Relaxed surfaces of GaAl3Te5 (R32)

Miller indices refer to the conventional cell with roughly a = 14.7 Å, c = 17.9 Å. A slab's termination, or an adsorbate's site, needn't be the most stable one. Unless it was free, the lattice is the bulk crystal's, which may come from another functional.

A (11-20) slab (24 Al, 8 Ga and 40 Te atoms), relaxed in r2SCAN+rVV10 with the first 28 atoms held:
72
Lattice="10.3405 0 0 -0.0575 14.6032 0 0 0 28.9385" pbc="T T F"
Te 4.411 5.521 11.899
Te 5.872 9.082 11.899
Al 9.581 2.07 12.343
Al 0.702 12.533 12.343
Te 6.951 2.529 12.626
Ga -0.029 7.302 12.626
Te 3.332 12.074 12.626
Te 0.668 4.134 13.119
Te 9.615 10.469 13.119
Te 0 0 13.783
Ga 2.535 1.855 14.486
Te 7.724 6.446 14.452
Te 2.559 8.157 14.452
Ga 7.748 12.748 14.486
Al 6.82 4.015 14.858
Al 3.463 10.589 14.858
Te 5.17 0 15.188
Te 4.337 4.228 15.709
Te 5.946 10.376 15.709
Ga 5.142 7.302 16.227
Te 8.556 2.602 16.28
Te 1.727 12.001 16.28
Al 8.701 6.658 16.856
Al 1.582 7.945 16.856
Al 6.896 0.648 17.013
Te 0.726 5.424 17.021
Te 9.557 9.179 17.021
Al 3.388 13.955 17.013
Te 2.65 0.94 7.072
Te 7.634 13.663 7.072
Te 5.142 7.302 7.85
Te 6.168 3.181 8.378
Te 4.115 11.422 8.378
Al 3.674 2.76 8.623
Al 6.609 11.843 8.623
Ga 5.17 0 8.718
Te 1.858 4.706 8.83
Te 8.425 9.897 8.83
Al 1.56 0.581 9.393
Al 8.723 14.023 9.393
Te 9.609 1.907 9.683
Al 3.446 6.7 9.65
Al 6.837 7.903 9.65
Te 0.674 12.696 9.683
Te 8.479 6.034 10.382
Te 1.804 8.57 10.382
Al 6.506 4.355 10.686
Al 3.777 10.248 10.686
Te 3.375 1.445 11.103
Te 6.908 13.158 11.103
Al 2.427 3.904 11.279
Al 7.856 10.699 11.279
Te 1.903 1.386 17.569
Te 8.38 13.217 17.569
Al 3.861 3.154 18.104
Al 6.422 11.449 18.104
Al 7.771 3.554 18.634
Al 2.512 11.049 18.634
Te 6.935 6.02 18.671
Te 3.348 8.584 18.671
Te 5.884 1.781 19.209
Te 4.399 12.822 19.209
Ga 0 0 19.642
Al 0.876 5.196 19.643
Al 9.407 9.407 19.643
Te 3.352 4.708 20.125
Te 6.931 9.895 20.125
Te 9.609 3.253 20.457
Te 0.674 11.35 20.457
Te -0.029 7.302 21.02
Ga 7.875 5.635 21.504
Ga 2.408 8.968 21.504

A (10-10) slab (36 Al, 12 Ga and 60 Te atoms), relaxed in r2SCAN+rVV10 with the first 62 atoms held:
108
Lattice="14.644 0 0 0 17.8604 0 0 0 29.6303" pbc="T T F"
Te 5.003 3.764 11.357
Al 11.552 4.5 11.534
Al 9.554 1.255 11.551
Ga 1.86 2.977 11.593
Al 11.709 13.36 11.625
Te 3.083 0 11.7
Te 10.976 10.807 11.858
Al 5.372 1.255 12.04
Te 9.148 3.764 12.211
Te 11.717 7.054 12.286
Al 14.361 7.209 12.4
Te 0.493 9.718 12.422
Te 13.363 2.977 12.597
Te 6.041 14.884 12.806
Te 7.815 8.143 12.981
Al 7.039 10.651 13.003
Te 4.395 10.807 13.117
Te 1.826 14.096 13.192
Al 12.694 16.605 13.363
Te 3.654 7.054 13.545
Te 10.405 0 13.703
Al 4.387 4.5 13.778
Ga 9.182 14.884 13.81
Al 4.23 13.36 13.869
Al 2.232 16.605 13.852
Te 12.325 14.096 14.046
Te 6.595 1.1 14.387
Al 6.027 7.407 14.724
Te 2.562 2.977 14.815
Ga 10.923 2.977 14.815
Te 0 6.07 14.815
Ga 0 11.907 14.815
Te 8.479 11.907 14.815
Te 0 17.744 14.815
Al 6.027 16.407 14.906
Te 6.595 4.853 15.243
Te 12.325 9.718 15.585
Al 2.232 7.209 15.778
Ga 9.182 8.93 15.82
Al 4.23 10.453 15.762
Al 4.387 1.453 15.853
Te 10.405 5.953 15.927
Te 3.654 16.76 16.085
Al 12.694 7.209 16.267
Te 1.826 9.718 16.439
Te 4.395 13.007 16.513
Al 7.039 13.162 16.628
Te 7.815 15.671 16.649
Te 6.041 8.93 16.824
Te 13.363 2.977 17.034
Te 0.493 14.096 17.208
Al 14.361 16.605 17.23
Te 11.717 16.76 17.345
Te 9.148 2.189 17.419
Al 5.372 4.698 17.591
Te 10.976 13.007 17.772
Te 3.083 5.953 17.931
Ga 1.86 2.977 18.038
Al 11.709 10.453 18.005
Al 11.552 1.453 18.096
Al 9.554 4.698 18.08
Te 5.003 2.189 18.273
Te 12.265 15.58 7.085
Te 10.25 11.55 7.441
Al 11.469 13.53 8.418
Te 13.413 8.947 8.602
Te 0.501 2.181 8.796
Te 11.892 4.862 8.911
Te 9.17 8.018 9.036
Te 10.981 1.136 9.325
Al 11.712 16.448 9.409
Al 11.594 7.414 9.639
Ga 1.544 8.833 9.661
Al 9.363 10.603 9.681
Te 13.745 13.006 9.947
Al 14.199 4.226 10.009
Te 9.907 14.772 10.377
Al 13.354 1.311 10.467
Te 7.312 0.23 10.596
Te 7.196 11.643 10.593
Te 1.281 6.01 10.692
Ga 7.461 6.183 10.719
Al 13.301 10.519 10.676
Ga 3.738 15.071 10.822
Te 13.896 16.67 11.012
Te 13.896 7.144 18.618
Ga 3.738 8.743 18.809
Ga 7.461 17.631 18.911
Te 1.281 17.804 18.938
Te 7.312 5.723 19.034
Te 7.196 12.17 19.037
Al 13.301 13.295 18.954
Al 13.354 4.642 19.163
Te 9.907 9.041 19.254
Al 14.199 1.727 19.622
Te 13.745 10.808 19.684
Al 9.363 13.211 19.95
Ga 1.544 14.981 19.969
Al 11.594 16.4 19.991
Al 11.712 7.366 20.222
Te 10.981 4.817 20.306
Te 9.17 15.796 20.594
Te 11.892 1.092 20.72
Te 0.501 3.772 20.835
Te 13.413 14.867 21.029
Al 11.469 10.284 21.212
Te 10.25 12.264 22.19
Te 12.265 8.234 22.546

A (11-20) slab (24 Al, 8 Ga and 40 Te atoms), relaxed in r2SCAN+rVV10 with the first 22 atoms held:
72
Lattice="10.3405 0 0 -0.0575 14.6032 0 0 0 28.2347" pbc="T T F"
Te 4.411 5.521 11.899
Te 5.872 9.082 11.899
Al 9.581 2.07 12.343
Al 0.702 12.533 12.343
Te 6.951 2.529 12.626
Ga -0.029 7.302 12.626
Te 3.332 12.074 12.626
Te 0.668 4.134 13.119
Te 9.615 10.469 13.119
Te 0 0 13.783
Ga 2.535 1.855 14.486
Te 7.724 6.446 14.452
Te 2.559 8.157 14.452
Ga 7.748 12.748 14.486
Al 6.82 4.015 14.858
Al 3.463 10.589 14.858
Te 5.17 0 15.188
Te 4.337 4.228 15.709
Te 5.946 10.376 15.709
Ga 5.142 7.302 16.227
Te 8.556 2.602 16.28
Te 1.727 12.001 16.28
Te 2.594 0.933 6.972
Te 7.689 13.67 6.972
Ga 7.577 5.489 7.297
Ga 2.706 9.115 7.297
Te 5.142 7.302 7.799
Te 6.131 3.117 8.368
Te 4.152 11.486 8.368
Ga 5.17 0 8.573
Al 3.585 2.72 8.571
Al 6.698 11.883 8.571
Te 1.84 4.712 8.798
Te 8.443 9.891 8.798
Al 1.543 0.567 9.332
Al 8.74 14.036 9.332
Te 9.615 1.912 9.645
Te 0.668 12.692 9.645
Al 3.465 6.598 9.686
Al 6.818 8.005 9.686
Te 8.389 5.98 10.166
Te 1.894 8.623 10.166
Al 6.471 4.275 10.737
Al 3.812 10.329 10.737
Te 3.393 1.435 11.008
Te 6.89 13.168 11.008
Al 2.405 3.876 11.305
Al 7.878 10.728 11.305
Al 8.727 6.682 16.903
Al 1.556 7.921 16.903
Al 6.869 0.698 17.03
Te 0.707 5.419 16.954
Te 9.576 9.185 16.954
Al 3.414 13.905 17.03
Te 1.925 1.382 17.409
Te 8.358 13.222 17.409
Al 3.832 3.142 18.129
Al 6.451 11.461 18.129
Te 6.909 6.069 18.611
Te 3.374 8.534 18.611
Al 7.785 3.636 18.713
Al 2.498 10.967 18.713
Te 5.881 1.804 19.202
Te 4.402 12.799 19.202
Ga 0 0 19.509
Al 0.782 5.258 19.657
Al 9.501 9.345 19.657
Te 3.309 4.746 20.032
Te 6.974 9.857 20.032
Te 9.701 3.13 20.319
Te 0.582 11.473 20.319
Te -0.029 7.302 21.009

A (02-21) slab (24 Al, 8 Ga and 40 Te atoms), relaxed in r2SCAN+rVV10 with the first 22 atoms held:
72
Lattice="14.6033 0 0 -7.261 12.6703 0 0 0 26.6793" pbc="T T F"
Al 0.662 9.576 11.709
Te 5.504 0.194 12.086
Te 12.061 1.473 12.071
Te 2.609 7.791 12.075
Al -2.99 10.522 12.246
Al 6.664 7.992 12.638
Te 1.798 11.66 12.939
Ga 1.845 3.231 13.106
Te 8.147 3.172 13.106
Te -1.339 8.669 13.106
Te 6.038 10.466 13.106
Te 9.182 7.381 13.273
Al 3.58 9.78 13.574
Al 10.575 2.661 13.965
Te -2.609 4.895 14.125
Te 5.421 6.161 14.136
Te -4.759 11.22 14.141
Al 7.939 5.359 14.502
Te 4.21 2.46 15.149
Te -0.02 1.492 15.196
Te 1.339 5.576 15.296
Al 9.375 8.912 15.429
Te 1.868 3.099 7.254
Te -6.513 11.512 7.293
Ga 1.984 11.437 7.426
Te 4.664 0.588 8.147
Te 12.479 1.816 8.136
Te 2.564 6.955 8.053
Al 0.385 1.293 8.314
Al -4.625 11.718 9.029
Te 0.025 9.918 9.215
Te 4.241 10.804 9.237
Te 8.675 1.244 9.265
Al 2.093 4.692 9.268
Al -0.664 12.369 9.708
Al 3.911 8.213 9.815
Ga 7.107 10.379 9.942
Te 10.643 5.233 10.073
Te 6.466 7.483 10.071
Al 12.439 3.387 10.171
Ga 7.983 4.165 10.228
Ga -1.743 7.018 10.234
Te -4.179 9.47 10.199
Al 3.833 1.618 10.451
Te 1.383 0.67 10.812
Al 3.089 12.597 10.797
Te 4.052 4.098 11.031
Te 0.037 4.659 11.022
Al -0.654 4.03 15.709
Al -3.102 12.489 15.676
Ga -0.412 8.702 15.924
Te 10.278 1.035 16.014
Te -0.642 11.73 15.968
Te 3.291 9.31 16.134
Ga 5.618 11.193 16.066
Ga 7.53 2.245 16.21
Al 5.297 7.611 16.346
Al 11.057 5.577 16.524
Al 3.059 4.475 16.82
Te -3.185 8.15 16.912
Te 8.564 5.03 16.994
Al 12.543 1.575 17.099
Te 7.365 9.082 17.093
Al 0.924 1.068 17.695
Al 4.208 1.894 17.893
Te -1.866 4.148 18.046
Te -4.219 12.042 18.049
Te 4.819 5.782 18.125
Al -1.323 11.964 18.557
Te 2.101 3.137 18.887
Te 13.524 0.188 19.042
Te 6.489 1.851 19.07

A (13-41) slab (36 Al, 12 Ga and 60 Te atoms), relaxed in r2SCAN+rVV10 with the first 60 atoms held:
108
Lattice="14.6033 0 0 -7.2203 21.9388 0 0 0 28.0806" pbc="T T F"
Al 12.53 1.641 11.43
Ga 7.302 2.444 11.446
Al 6.705 15.124 11.444
Te 10.472 3.253 11.683
Al -2.949 17.664 11.756
Te 9.223 14.362 11.888
Te -2.569 11.738 12.032
Te 4.131 1.964 12.139
Te 0.02 8.172 12.135
Te -1.299 15.647 12.079
Te -1.716 19.961 12.24
Te 6.457 5.496 12.302
Ga 12.758 5.462 12.351
Al 4.028 6.493 12.381
Te 4.251 9.116 12.354
Te 5.462 12.954 12.387
Te 0 2.83 12.536
Al 7.98 12.082 12.521
Te 6.078 17.376 12.568
Te 4.84 21.197 12.574
Te 1.839 18.571 12.732
Al 3.621 16.589 12.831
Te 10.393 7.576 12.899
Ga 7.322 8.519 13.115
Al -0.621 10.411 13.28
Te 1.38 12.075 13.343
Te -4.718 17.82 13.769
Te 8.147 0.61 14.032
Ga 1.845 0.668 14.048
Te 2.609 5.336 14.299
Al 0.662 7.153 14.433
Al 3.031 10.304 14.362
Al 9.415 15.249 14.38
Al -3.539 11.817 14.521
Al 3.355 21.824 14.72
Te 8.606 11.039 14.812
Al 6.664 5.376 14.895
Al 5.269 13.833 14.881
Ga 0.041 14.635 14.897
Te 3.211 15.444 15.134
Al 11.613 7.917 15.207
Te 9.182 4.615 15.34
Te 11.994 1.991 15.483
Te -1.339 5.9 15.53
Te -3.13 14.155 15.59
Te 7.363 20.364 15.586
Te -1.757 10.214 15.691
Te 5.421 3.206 15.838
Te -0.804 17.687 15.754
Ga 5.497 17.653 15.802
Al -3.232 18.684 15.832
Te -3.01 21.307 15.805
Al 7.939 2.335 15.972
Te 6.038 7.629 16.019
Te 4.8 11.449 16.025
Te 7.342 15.021 15.988
Te 1.798 8.823 16.183
Al 3.58 6.841 16.282
Te 3.132 19.768 16.35
Ga 0.061 20.711 16.566
Te -6.427 20.147 7.129
Te 1.945 2.254 8.412
Te -2.504 21.336 8.453
Te 0.1 17.841 8.698
Al 0.453 0.235 8.867
Te 6.478 15.402 8.866
Te 4.113 19.021 8.856
Al -4.593 19.741 8.877
Te 12.568 0.817 8.978
Ga -1.812 15.56 8.96
Ga 7.075 18.571 9.447
Te -4.212 17.24 9.526
Al -0.58 20.114 9.797
Al 4.581 16.763 9.903
Te 1.316 21.864 9.876
Te 2.661 5.695 10.32
Te 8.221 10.412 10.55
Al 2.104 3.216 10.806
Te 2.711 15.109 10.806
Al 3.022 20.225 10.919
Al -3.346 21.693 10.941
Al 0.75 16.898 11.009
Te -5.812 20.793 11.085
Al 10.179 9.934 12.082
Te 1.419 2.457 16.533
Al 14.014 0.817 16.698
Ga 9.048 12.889 17.202
Te 9.989 8.126 17.252
Al 5.304 20.206 17.62
Al 9.363 5.675 17.747
Al 3.094 0.987 17.878
Al -6.349 19.347 17.921
Al 11.036 2.096 17.963
Te -4.315 17.602 17.955
Ga 0.271 4.814 18.17
Te 8.591 1.247 18.253
Al 5.247 4.11 18.332
Al -1.28 17.276 18.406
Al -3.07 20.078 18.434
Te 3.169 5.705 18.586
Te 6.186 18.166 18.928
Te 12.882 0.46 19.081
Te 11.298 4.403 19.084
Te 7.292 5.398 19.36
Te -0.774 19.756 19.434
Te -5.214 21.141 19.531
Te 4.782 1.855 19.571
Ga 8.83 3.247 20.584
